Relaxed structures from a DFT study of an O vacancy in amorphous In-Ga oxide (In:Ga = 2:1)

They can include metastable forms and reference structures, such as a clean host or a free molecule. Learned potentials proposed many of the starting structures, and made any amorphous part.

A periodic cell (Ga24In48O107, charge +2), relaxed in HSE06:
179
Lattice="13.1881 0 0 0 13.1881 0 0 0 13.1881" pbc="T T T"
In 2.519 0.661 0.138
In 8.252 0.997 0.271
O 2.548 11.714 0.341
O 10.078 12.808 0.348
O 7.464 7.347 0.41
O 11.896 10.568 0.439
O 2.376 6.999 0.578
O 10.511 8.18 0.615
In 0.525 11.431 0.625
O 3.832 3.663 0.941
Ga 4 10.714 0.928
In 11.649 1.02 1.047
O 11.916 3.117 1.034
Ga 0.552 7.003 0.998
Ga 8.772 8.503 1.009
O 8.117 10.226 0.953
In 9.992 4.015 1.083
O 0.589 0.363 1.235
Ga 0.266 4.013 1.305
O 6.401 2.008 1.365
O 7.558 4.785 1.426
O 0.359 8.742 1.594
O 9.496 2.083 1.709
Ga 11.71 9.222 1.705
O 5.529 8.522 1.757
O 7.643 12.904 1.866
O 3.459 0.849 2.052
O 13.067 5.726 2.138
In 9.405 11.828 2.157
In 3.544 7.645 2.297
In 5.665 0.243 2.415
Ga 6.839 3.438 2.441
In 6.791 6.67 2.39
O 5.083 11.354 2.368
O 4.747 6.043 2.539
O 3.094 9.674 2.532
O 1.306 3.539 2.717
O 10.097 5.202 2.795
O 8.238 8.264 2.799
In 6.764 10.051 2.8
O 0.631 11.29 2.769
In 3.298 2.895 2.907
O 10.848 10.448 2.924
O 10.932 0.108 2.968
O 11.55 8.038 3.221
In 1.794 13.14 3.168
O 5.276 3.492 3.468
Ga 11.391 6.243 3.564
In 1.097 9.34 3.56
In 9.633 1.704 3.728
O 1.956 7.299 3.78
O 8.426 10.785 3.918
O 7.886 3.046 3.965
In 1.237 5.256 3.959
In 9.793 8.873 4.096
Ga 3.925 10.411 4.073
In 12.103 11.879 4.111
O 6.933 5.725 4.179
Ga 4.912 5.294 4.29
O 5.63 0.715 4.404
O 2.545 1.544 4.506
O 3.075 11.961 4.518
O 3.096 4.526 4.555
In 8.867 4.943 4.58
O 5.582 9.855 4.644
O 0.366 0.054 4.707
O 10.513 3.301 4.786
O 12.615 5.666 4.84
O 9.943 6.774 4.938
O 8.869 0.477 5.194
In 6.159 2.578 5.244
O 13.182 10.226 5.179
O 4.651 6.907 5.334
O 2.645 9.527 5.275
In 4.02 0.284 5.67
In 8.972 11.606 5.83
Ga 1.146 1.301 5.855
In 2.782 7.5 5.874
O 5.4 4.454 6.016
O 11.048 11.813 5.987
O 9.917 9.354 6.119
Ga 6.343 9.627 6.316
In 1.555 11.223 6.262
Ga 11.311 3.004 6.364
O 7.249 8.07 6.485
O 4.515 2.099 6.64
In 3.341 3.883 6.642
O 12.417 1.534 6.739
O 8.212 5.406 6.699
O 1.658 5.843 6.671
In 6.169 6.279 6.688
Ga 8.825 1.253 6.836
In 12.774 6.311 6.798
O 7.211 11.167 6.818
O 2.134 13.175 6.848
O 1.54 2.82 6.854
In 9.258 7.42 6.865
In 11.833 9.893 6.89
O 7.262 2.183 7.016
O 9.843 2.672 7.418
O 12.149 4.218 7.531
O 13.054 8.273 7.489
O 4.855 12.609 7.47
O 12.988 11.463 7.847
O 9.433 13.013 7.801
O 10.938 6.617 7.88
O 3.082 7.735 7.925
In 11.591 13.035 7.88
In 8.281 3.9 8.108
O 5.444 9.65 8.078
O 2.44 10.705 8.149
In 5.609 1.727 8.379
Ga 6.204 11.609 8.444
In 0.224 2.724 8.463
O 3.806 4.737 8.527
Ga 3.606 9.347 8.498
In 2.209 6.014 8.803
O 6.025 6.525 8.793
In 3.176 12.74 8.751
O 8.817 8.278 8.881
Ga 11.313 5.129 9.011
O 11.263 9.532 8.986
O 6.671 0.143 9.28
O 13.141 6.175 9.278
Ga 12.383 8.011 9.334
O 6.657 3.392 9.358
O 12.38 1.177 9.479
O 3.834 1.452 9.489
O 9.465 5.015 9.466
In 6.786 8.331 9.454
O 7.787 10.779 9.563
Ga 9.626 10.056 9.703
In 0.624 10.859 9.7
O 1.468 3.661 9.817
In 8.664 12.987 9.83
O 1.518 12.693 9.923
O 9.037 1.916 9.964
Ga 9.303 6.819 9.961
O 4.8 11.655 10.031
O 10.449 11.926 10.005
In 5.29 5.033 10.131
O 3.482 9.202 10.319
O 11.883 4.021 10.412
O 0.552 8.921 10.433
Ga 2.777 2.521 10.572
O 10.979 7.225 10.631
O 2.185 6.234 10.94
Ga 0.206 0.451 10.992
In 10.795 2.372 11.022
Ga 7.753 2.869 10.988
O 7.815 6.925 10.96
In 0.367 5.057 11.176
O 3.964 3.736 11.327
O 6.189 9.207 11.302
Ga 4.581 10.297 11.312
In 5.698 13.099 11.353
In 2.202 8.175 11.61
O 9.542 9.923 11.579
O 13.045 11.831 11.615
O 1.589 1.559 11.685
O 6.657 4.241 11.755
O 7.837 12.615 11.811
O 6.767 1.649 11.925
O 4.791 6.295 11.998
In 10.948 11.552 12.037
O 11.912 1.05 12.104
In 7.626 10.615 12.085
O 4.287 0.985 12.388
O 9.184 2.891 12.386
Ga 11.064 6.997 12.465
In 7.912 5.589 12.566
O 12.869 6.738 12.576
O 5.351 11.318 12.711
In 3.175 5.154 12.816
O 9.972 5.569 12.845
O 3.732 9.253 12.844
In 5.243 2.795 12.878
In 5.528 7.953 12.877
O 1.181 4.396 12.959

A periodic cell (Ga24In48O107), relaxed in r2SCAN:
179
Lattice="13.1881 0 0 0 13.1881 0 0 0 13.1881" pbc="T T T"
In 2.405 0.671 0.244
In 8.312 0.975 0.264
O 7.484 7.38 0.399
O 11.934 10.642 0.379
O 2.466 11.728 0.452
O 10.516 8.205 0.596
O 10.2 12.905 0.623
O 2.421 6.879 0.835
O 8.11 10.282 0.909
O 3.762 3.647 0.96
Ga 0.578 6.966 0.989
Ga 8.773 8.572 0.957
In 11.891 0.882 1.121
O 11.837 3.03 1.077
In 9.965 4.036 1.084
Ga 3.805 10.689 1.174
O 6.365 1.986 1.335
Ga 0.22 3.937 1.328
O 0.729 0.778 1.515
O 7.566 4.8 1.457
O 0.339 8.729 1.552
Ga 11.699 9.31 1.656
O 7.625 12.906 1.845
O 9.006 2.351 1.876
O 5.564 8.431 1.907
O 3.544 0.805 2.085
O 12.987 5.706 2.121
In 9.365 11.856 2.244
O 5.108 11.351 2.311
In 5.652 0.239 2.401
Ga 7.088 3.288 2.438
In 6.843 6.648 2.423
O 4.803 5.937 2.524
In 3.599 7.559 2.48
O 3.083 9.623 2.638
O 1.294 3.538 2.732
O 10.079 5.266 2.793
O 8.284 8.278 2.765
In 6.746 10.034 2.786
O 0.596 11.282 2.76
In 3.322 2.863 2.906
O 10.817 10.46 2.915
O 11.003 0.236 3.079
O 11.595 8.065 3.199
In 1.773 13.056 3.164
O 5.382 3.46 3.431
Ga 11.47 6.243 3.476
In 1.015 9.331 3.54
In 9.696 1.778 3.75
In 1.264 5.239 3.939
O 1.907 7.3 3.852
O 8.377 10.798 3.917
In 9.81 8.839 4.086
In 12.119 11.866 4.076
O 7.934 3.122 4.152
Ga 3.884 10.334 4.224
Ga 4.949 5.239 4.268
O 6.966 5.826 4.297
O 5.665 0.703 4.418
O 2.489 1.52 4.489
O 3.128 4.48 4.523
O 3.113 11.946 4.523
In 8.919 4.994 4.647
O 10.659 3.358 4.74
O 5.577 9.852 4.679
O 12.622 5.606 4.805
O 0.469 13.027 4.905
O 10.019 6.798 5.005
O 8.797 0.477 5.096
O 13.112 10.169 5.14
In 6.137 2.599 5.242
O 4.589 6.919 5.266
O 2.588 9.533 5.354
In 4.023 0.306 5.642
In 8.939 11.612 5.822
Ga 1.146 1.296 5.888
In 2.735 7.51 5.942
O 11.011 11.83 5.944
O 5.376 4.474 6.03
O 9.831 9.389 6.097
In 1.474 11.305 6.199
Ga 11.356 2.982 6.35
Ga 6.328 9.627 6.355
O 7.257 8.085 6.468
O 4.451 2.143 6.629
In 6.197 6.295 6.609
Ga 8.778 1.28 6.719
In 3.294 3.956 6.66
O 1.699 5.781 6.707
O 12.431 1.501 6.752
O 8.255 5.42 6.77
In 12.773 6.214 6.76
In 11.795 9.877 6.785
O 7.19 11.17 6.838
O 2.198 0.034 6.872
O 1.509 2.841 6.868
In 9.263 7.453 6.916
O 7.232 2.202 7.023
O 9.822 2.673 7.306
O 13.016 8.2 7.299
O 4.917 12.695 7.453
O 12.133 4.203 7.554
O 12.981 11.467 7.707
O 9.337 13.039 7.696
In 11.517 12.988 7.894
O 10.964 6.655 7.977
O 3.079 7.755 7.985
O 5.437 9.641 8.101
O 2.425 10.702 8.115
In 8.294 3.862 8.167
In 5.584 1.729 8.327
In 0.24 2.712 8.524
Ga 6.209 11.628 8.459
O 3.772 4.732 8.575
Ga 3.592 9.372 8.596
O 5.979 6.482 8.744
In 3.171 12.709 8.698
O 11.163 9.489 8.807
In 2.211 6.057 8.891
O 8.748 8.284 8.917
Ga 11.328 5.107 9.068
Ga 12.259 7.946 9.133
O 6.659 0.176 9.316
O 13.144 6.107 9.268
O 6.609 3.376 9.382
O 12.29 1.202 9.502
O 9.484 4.997 9.497
In 6.707 8.256 9.492
In 0.58 10.85 9.537
O 3.928 1.36 9.631
O 7.808 10.925 9.581
Ga 9.644 10.12 9.654
In 8.705 13.053 9.74
O 10.556 11.964 9.77
O 1.455 12.743 9.794
O 9.029 2.028 9.867
O 1.51 3.581 9.908
O 4.691 11.622 9.906
Ga 9.269 6.806 9.978
O 0.456 8.861 10.022
In 5.281 5.014 10.146
O 3.527 9.2 10.422
O 11.9 3.974 10.454
O 10.944 7.226 10.632
Ga 2.804 2.422 10.755
Ga 0.174 0.369 10.938
O 7.733 6.807 10.917
In 10.811 2.294 11.027
Ga 7.727 2.783 11.01
O 2.164 6.338 11.034
In 5.368 0.124 11.119
In 0.396 5.041 11.202
O 6.259 9.224 11.3
Ga 4.694 10.363 11.348
O 3.946 3.78 11.363
O 12.985 11.707 11.406
O 9.588 10.013 11.52
In 1.88 8.394 11.562
O 1.458 1.493 11.726
O 6.667 4.131 11.816
O 8.657 12.721 11.815
O 6.745 1.499 11.907
In 7.677 10.845 11.992
In 10.86 11.772 12.036
O 11.856 0.836 12.101
O 4.919 6.251 12.1
O 4.046 1.188 12.312
O 9.208 2.79 12.398
O 5.731 11.649 12.352
Ga 11.05 6.992 12.463
In 7.84 5.584 12.597
O 12.854 6.713 12.578
O 9.937 5.562 12.819
In 5.241 2.829 12.937
In 3.179 5.221 12.867
In 5.545 8.006 12.927
O 1.155 4.373 13.005
O 4.069 9.518 12.975
In 0.756 10.512 13.089

A periodic cell (Ga24In48O107), relaxed in HSE06:
179
Lattice="13.1881 0 0 0 13.1881 0 0 0 13.1881" pbc="T T T"
In 2.423 0.637 0.254
In 8.339 0.981 0.264
O 7.468 7.37 0.402
O 11.966 10.619 0.358
O 2.463 11.704 0.45
O 10.498 8.217 0.572
O 10.239 12.891 0.619
O 2.414 6.866 0.835
O 8.105 10.273 0.902
O 3.792 3.664 0.962
Ga 0.573 6.975 0.988
Ga 8.757 8.56 0.958
In 11.91 0.887 1.123
O 11.863 3.031 1.085
In 9.99 4.022 1.094
Ga 3.818 10.687 1.172
Ga 0.237 3.955 1.32
O 6.361 1.997 1.355
O 0.742 0.761 1.518
O 7.535 4.813 1.469
O 0.336 8.724 1.585
Ga 11.695 9.305 1.644
O 7.651 12.927 1.838
O 9.037 2.345 1.87
O 5.558 8.427 1.895
O 3.547 0.809 2.093
O 13 5.708 2.121
In 9.372 11.852 2.226
O 5.138 11.365 2.277
In 5.67 0.247 2.406
Ga 7.049 3.315 2.448
In 6.814 6.652 2.43
In 3.583 7.571 2.451
O 4.782 5.964 2.567
O 3.106 9.633 2.645
O 1.325 3.571 2.717
O 10.088 5.228 2.806
O 8.264 8.279 2.764
In 6.74 10.03 2.778
O 0.607 11.296 2.8
In 3.325 2.868 2.901
O 10.818 10.46 2.9
O 11.005 0.235 3.078
O 11.541 8.044 3.166
In 1.774 13.065 3.18
O 5.355 3.47 3.45
Ga 11.456 6.233 3.488
In 1.032 9.355 3.544
In 9.688 1.772 3.745
In 1.269 5.259 3.93
O 1.921 7.314 3.852
O 8.372 10.808 3.894
O 7.915 3.12 4.136
In 9.799 8.831 4.068
In 12.118 11.869 4.078
Ga 3.884 10.334 4.244
Ga 4.928 5.25 4.295
O 6.957 5.819 4.288
O 5.655 0.722 4.414
O 2.487 1.52 4.49
O 3.13 11.953 4.526
O 3.109 4.49 4.554
In 8.898 4.988 4.637
O 5.58 9.86 4.683
O 10.63 3.332 4.765
O 12.637 5.628 4.804
O 0.467 13.029 4.919
O 9.998 6.779 4.997
O 8.806 0.486 5.109
O 13.116 10.171 5.146
In 6.131 2.607 5.247
O 4.592 6.909 5.319
O 2.581 9.537 5.352
In 4.029 0.311 5.643
In 8.932 11.619 5.794
Ga 1.156 1.291 5.894
In 2.739 7.515 5.939
O 10.995 11.814 5.931
O 5.372 4.47 6.041
O 9.831 9.367 6.065
In 1.463 11.311 6.201
Ga 11.339 2.972 6.369
Ga 6.339 9.621 6.358
O 7.249 8.07 6.469
O 4.455 2.141 6.641
In 6.196 6.285 6.628
Ga 8.776 1.282 6.733
In 3.293 3.949 6.673
O 1.684 5.815 6.72
O 12.422 1.5 6.763
O 8.238 5.412 6.767
In 12.766 6.214 6.763
In 11.778 9.879 6.771
O 7.205 11.164 6.834
O 2.211 0.025 6.868
O 1.514 2.83 6.878
In 9.257 7.448 6.906
O 7.226 2.198 7.02
O 9.805 2.679 7.324
O 12.971 8.199 7.291
O 4.927 12.705 7.456
O 12.133 4.195 7.561
O 12.96 11.465 7.706
O 9.357 13.052 7.708
In 11.518 12.993 7.902
O 10.954 6.642 7.965
O 3.064 7.786 7.977
O 5.448 9.642 8.101
O 2.428 10.715 8.105
In 8.283 3.869 8.165
In 5.592 1.714 8.327
In 0.24 2.71 8.517
Ga 6.221 11.63 8.458
O 3.737 4.742 8.581
Ga 3.602 9.392 8.589
In 3.18 12.711 8.697
O 5.961 6.46 8.759
O 11.112 9.479 8.776
In 2.206 6.095 8.873
O 8.721 8.241 8.904
Ga 11.329 5.109 9.069
Ga 12.234 7.954 9.116
O 6.67 0.175 9.32
O 13.136 6.112 9.262
O 6.615 3.367 9.383
O 12.306 1.208 9.502
O 9.484 4.991 9.481
In 6.707 8.214 9.504
In 0.585 10.868 9.523
O 3.94 1.353 9.64
O 7.832 10.944 9.576
Ga 9.648 10.155 9.656
O 10.566 11.976 9.779
O 1.457 12.745 9.775
In 8.716 13.06 9.752
O 9.042 2.018 9.895
O 1.487 3.542 9.926
O 4.701 11.627 9.898
Ga 9.263 6.791 9.972
O 0.427 8.888 9.996
In 5.265 4.989 10.148
O 3.52 9.22 10.413
O 11.89 3.993 10.472
O 10.931 7.216 10.632
Ga 2.8 2.413 10.754
Ga 0.184 0.377 10.935
O 7.742 6.785 10.932
In 10.82 2.304 11.035
Ga 7.732 2.778 11.021
O 2.143 6.356 11.005
In 5.384 0.123 11.12
In 0.401 5.043 11.189
O 6.268 9.21 11.283
Ga 4.714 10.358 11.332
O 3.943 3.766 11.367
O 12.994 11.72 11.397
In 1.861 8.401 11.515
O 9.596 10.039 11.515
O 1.497 1.452 11.736
O 6.668 4.125 11.822
O 8.669 12.726 11.823
O 6.755 1.497 11.922
In 7.695 10.853 11.99
In 10.88 11.77 12.039
O 11.875 0.862 12.102
O 4.892 6.257 12.092
O 4.074 1.159 12.339
O 5.762 11.641 12.313
O 9.219 2.788 12.403
Ga 11.039 6.982 12.463
In 7.84 5.572 12.613
O 12.84 6.702 12.589
In 5.243 2.813 12.941
In 3.181 5.214 12.87
O 9.928 5.557 12.852
In 5.548 8.001 12.911
O 1.162 4.381 12.988
O 4.106 9.531 12.97
In 0.768 10.491 13.044

A periodic cell (Ga24In48O107), relaxed in r2SCAN:
179
Lattice="13.1881 0 0 0 13.1881 0 0 0 13.1881" pbc="T T T"
In 2.445 0.852 0.298
In 8.318 0.961 0.296
O 7.575 7.392 0.318
In 0.803 10.94 0.332
O 11.933 10.619 0.382
O 2.726 11.922 0.409
O 10.574 8.177 0.58
O 10.237 12.919 0.589
O 2.46 6.948 0.674
Ga 4.398 11.166 0.771
O 3.699 3.604 0.92
Ga 0.642 7.068 0.881
Ga 8.829 8.573 0.93
O 8.172 10.297 0.947
In 11.91 0.942 1.12
In 10.084 4.029 1.132
O 11.929 3.065 1.186
Ga 0.274 4.06 1.264
O 6.416 1.998 1.39
O 0.756 0.709 1.52
O 7.591 4.847 1.542
O 0.411 8.819 1.474
Ga 11.736 9.284 1.643
O 5.653 8.45 1.846
O 9.047 2.393 1.891
O 12.879 5.811 1.857
O 7.751 13.004 1.995
O 3.632 0.878 2.12
In 9.433 11.836 2.227
In 3.621 7.656 2.321
In 6.832 6.675 2.429
O 5.195 11.394 2.424
In 5.758 0.285 2.533
Ga 7.135 3.315 2.49
O 4.78 5.992 2.538
O 0.67 11.311 2.589
O 1.354 3.726 2.679
O 8.324 8.254 2.734
O 3.082 9.622 2.669
O 10.066 5.31 2.792
In 6.803 10.01 2.807
In 3.343 2.906 2.933
O 10.885 10.458 2.926
O 11.033 0.242 3.062
O 11.627 8.06 3.166
In 1.883 13.059 3.173
Ga 11.565 6.228 3.263
O 5.429 3.481 3.449
In 1.104 9.356 3.493
O 1.917 7.305 3.723
In 9.683 1.75 3.763
O 8.429 10.784 3.89
In 12.153 11.877 4.05
In 1.316 5.258 4.108
In 9.838 8.798 4.071
Ga 3.916 10.377 4.13
O 7.955 3.131 4.212
Ga 4.951 5.256 4.27
O 6.961 5.844 4.328
O 5.699 0.724 4.543
O 2.497 1.529 4.51
O 3.206 4.403 4.527
O 3.198 11.993 4.508
O 5.578 9.79 4.641
O 10.652 3.334 4.737
In 8.951 5.028 4.674
O 12.531 5.583 4.679
O 0.524 12.972 4.87
O 8.82 0.455 5.13
O 9.896 6.866 5.079
O 13.155 10.191 5.074
In 6.148 2.628 5.316
O 4.596 6.881 5.312
O 2.647 9.609 5.408
In 4.03 0.299 5.731
In 2.71 7.545 5.807
In 8.985 11.576 5.79
Ga 1.14 1.246 5.881
O 11.06 11.851 5.938
O 9.78 9.45 6.045
O 5.371 4.449 6.101
O 1.582 5.802 6.241
Ga 11.371 2.949 6.332
Ga 6.267 9.627 6.319
In 1.469 11.244 6.297
In 6.216 6.266 6.59
O 7.163 8.097 6.614
O 12.43 1.446 6.739
O 4.456 2.127 6.736
In 3.232 3.941 6.659
In 12.727 6.201 6.668
In 11.774 9.897 6.744
O 7.168 11.177 6.716
Ga 8.802 1.228 6.764
O 1.47 2.808 6.83
O 8.199 5.399 6.861
O 2.193 13.171 6.901
In 9.219 7.545 6.972
O 7.24 2.131 7.117
O 12.871 8.177 7.232
O 9.849 2.628 7.32
O 12.157 4.198 7.49
O 4.869 12.587 7.568
O 9.334 12.972 7.74
O 2.973 7.748 7.849
O 12.954 11.37 7.811
O 10.863 6.594 7.928
In 11.534 12.94 7.938
O 5.39 9.726 8.115
In 8.322 3.798 8.201
O 2.367 10.679 8.28
Ga 6.324 11.61 8.342
In 5.608 1.695 8.436
In 0.215 2.64 8.508
Ga 3.545 9.314 8.54
O 10.833 9.361 8.616
In 3.184 5.871 8.777
O 5.513 6.489 8.839
In 3.107 12.693 8.806
Ga 11.348 5.078 9.032
Ga 12.018 7.895 9.022
O 8.521 8.083 8.978
O 6.568 0.031 9.431
O 12.926 6.14 9.35
O 12.185 1.183 9.5
O 6.646 3.401 9.492
In 6.502 8.294 9.477
O 7.81 10.902 9.479
O 3.952 1.315 9.646
O 9.539 4.87 9.56
Ga 9.578 10.105 9.697
O 1.29 12.893 9.733
O 1.665 3.43 9.772
In 0.537 10.928 9.797
O 10.558 11.893 9.842
In 8.687 12.989 9.786
O 8.976 1.948 9.871
Ga 9.122 6.653 9.992
O 0.058 8.929 9.96
O 12.019 3.831 10.299
O 3.559 8.758 10.302
O 4.158 11.635 10.422
In 5.695 5.136 10.537
O 10.721 7.288 10.641
Ga 2.913 2.385 10.794
O 2.314 6.157 10.789
O 7.522 6.388 10.849
In 0.568 4.889 10.914
Ga 0.134 0.507 11.009
In 10.777 2.322 10.967
Ga 7.735 2.712 11.075
In 1.507 8.031 11.075
O 4.051 3.848 11.293
O 6.403 9.227 11.311
In 5.317 13.178 11.276
Ga 3.545 10.235 11.422
O 9.516 9.997 11.553
O 12.951 11.92 11.596
O 1.479 1.588 11.768
O 1.703 10.021 11.768
O 6.726 1.436 11.943
O 8.579 12.654 11.853
O 6.775 4.041 12.054
In 7.572 10.815 12.073
In 10.832 11.706 12.07
O 11.891 1.079 12.164
O 4.031 1.3 12.265
O 4.979 6.258 12.263
O 9.224 2.774 12.399
Ga 11.156 7.039 12.391
O 13.031 7.04 12.374
In 8.01 5.531 12.73
In 3.199 5.221 12.834
O 10.12 5.531 12.827
O 1.127 4.5 12.883
In 5.617 8.102 12.859
O 5.794 11.864 12.857
In 5.274 2.816 13.006
O 4.14 9.586 13.043

A periodic cell (Ga24In48O107), relaxed in HSE06:
179
Lattice="13.1881 0 0 0 13.1881 0 0 0 13.1881" pbc="T T T"
In 2.459 0.812 0.292
In 8.341 0.964 0.295
O 7.565 7.379 0.338
O 11.965 10.629 0.391
In 0.823 10.916 0.36
O 2.749 11.897 0.384
O 10.556 8.204 0.562
O 10.261 12.917 0.595
O 2.452 6.934 0.694
Ga 4.44 11.171 0.74
O 3.725 3.629 0.927
Ga 0.636 7.086 0.876
Ga 8.812 8.563 0.948
O 8.169 10.288 0.942
In 11.931 0.941 1.12
In 10.117 4.01 1.133
O 11.96 3.061 1.179
Ga 0.288 4.082 1.25
O 6.41 2.005 1.411
O 0.77 0.683 1.513
O 0.401 8.819 1.512
O 7.556 4.859 1.564
Ga 11.724 9.291 1.641
O 12.866 5.819 1.83
O 5.647 8.448 1.843
O 9.074 2.391 1.882
O 7.768 13.022 1.984
O 3.626 0.888 2.116
In 9.43 11.832 2.214
In 3.61 7.66 2.317
In 6.804 6.679 2.444
O 5.233 11.414 2.384
In 5.772 0.293 2.544
Ga 7.099 3.335 2.502
O 4.764 6.013 2.572
O 0.695 11.31 2.599
O 1.372 3.774 2.668
O 8.3 8.258 2.747
O 3.094 9.614 2.696
O 10.071 5.278 2.792
In 6.792 10.008 2.807
In 3.331 2.911 2.93
O 10.879 10.466 2.924
O 11.045 0.247 3.062
O 11.572 8.047 3.139
Ga 11.56 6.218 3.236
In 1.89 13.061 3.183
O 5.4 3.482 3.465
In 1.117 9.37 3.506
O 1.918 7.317 3.731
In 9.677 1.744 3.753
O 8.417 10.796 3.872
In 1.319 5.276 4.122
In 9.823 8.781 4.067
In 12.151 11.879 4.05
O 7.937 3.126 4.198
Ga 3.904 10.37 4.161
Ga 4.917 5.246 4.283
O 6.955 5.832 4.326
O 5.691 0.74 4.543
O 2.49 1.523 4.504
O 3.23 12.008 4.492
O 3.182 4.39 4.558
In 8.943 5.017 4.659
O 12.527 5.594 4.656
O 5.575 9.812 4.651
O 10.622 3.315 4.754
O 0.526 12.961 4.875
O 8.831 0.461 5.135
O 9.865 6.853 5.077
O 13.151 10.195 5.075
In 6.144 2.633 5.322
O 4.584 6.866 5.327
O 2.629 9.618 5.418
In 4.038 0.296 5.738
In 2.71 7.549 5.809
In 8.983 11.578 5.761
Ga 1.152 1.236 5.88
O 11.047 11.843 5.929
O 9.78 9.441 6.023
O 5.37 4.443 6.101
O 1.54 5.85 6.229
Ga 11.357 2.947 6.343
Ga 6.28 9.626 6.322
In 1.447 11.245 6.312
In 6.239 6.255 6.541
In 12.695 6.22 6.639
O 7.16 8.085 6.561
O 12.424 1.449 6.735
O 4.463 2.118 6.749
In 3.238 3.931 6.689
In 11.752 9.903 6.74
O 7.19 11.169 6.718
Ga 8.799 1.23 6.768
O 1.482 2.787 6.84
O 8.188 5.37 6.843
O 2.204 13.154 6.893
In 9.211 7.534 6.962
O 7.235 2.128 7.119
O 12.827 8.184 7.226
O 9.837 2.63 7.329
O 12.162 4.197 7.487
O 4.874 12.572 7.573
O 9.347 12.988 7.749
O 3.008 7.764 7.836
O 12.928 11.375 7.808
O 10.866 6.584 7.907
In 11.533 12.959 7.932
O 5.412 9.72 8.125
In 8.318 3.8 8.198
O 2.365 10.684 8.268
Ga 6.348 11.614 8.337
In 5.615 1.697 8.444
In 0.217 2.643 8.496
Ga 3.553 9.332 8.538
O 10.782 9.35 8.604
In 3.214 5.896 8.759
In 3.114 12.688 8.808
O 5.493 6.469 8.888
O 8.46 7.967 8.925
Ga 11.353 5.078 9.028
Ga 11.992 7.897 9.012
O 6.571 0.031 9.432
O 12.9 6.153 9.378
O 12.21 1.19 9.492
O 6.666 3.393 9.506
O 9.546 4.861 9.538
In 6.493 8.266 9.484
O 7.841 10.925 9.477
O 3.964 1.31 9.649
Ga 9.627 10.197 9.706
O 1.296 12.876 9.722
O 1.652 3.397 9.782
In 0.52 10.938 9.784
O 10.576 11.932 9.839
In 8.691 13.011 9.796
O 8.995 1.943 9.898
O 0.043 8.948 9.932
Ga 9.106 6.623 9.996
O 12.019 3.835 10.302
O 3.524 8.785 10.295
O 4.124 11.651 10.449
In 5.706 5.127 10.571
O 10.69 7.284 10.645
Ga 2.922 2.379 10.799
O 2.3 6.173 10.75
In 0.585 4.878 10.887
O 7.535 6.345 10.89
Ga 0.145 0.503 11
In 10.794 2.325 10.973
In 1.471 8.029 11.041
Ga 7.743 2.708 11.091
O 4.046 3.851 11.296
O 6.463 9.195 11.311
In 5.322 13.181 11.272
Ga 3.504 10.242 11.433
O 9.553 10.045 11.548
O 12.95 11.919 11.574
O 1.507 1.55 11.77
O 1.68 9.982 11.806
O 8.595 12.661 11.854
O 6.737 1.431 11.958
O 6.774 4.027 12.08
In 7.6 10.815 12.066
In 10.86 11.721 12.085
O 11.906 1.083 12.161
O 4.047 1.298 12.275
O 4.963 6.27 12.263
O 9.24 2.774 12.4
Ga 11.142 7.046 12.392
O 13.016 7.081 12.382
In 3.201 5.223 12.838
In 8.01 5.516 12.767
O 5.821 11.851 12.811
O 1.131 4.518 12.861
O 10.113 5.536 12.861
In 5.63 8.101 12.852
In 5.275 2.807 13.021
O 4.171 9.591 13.024
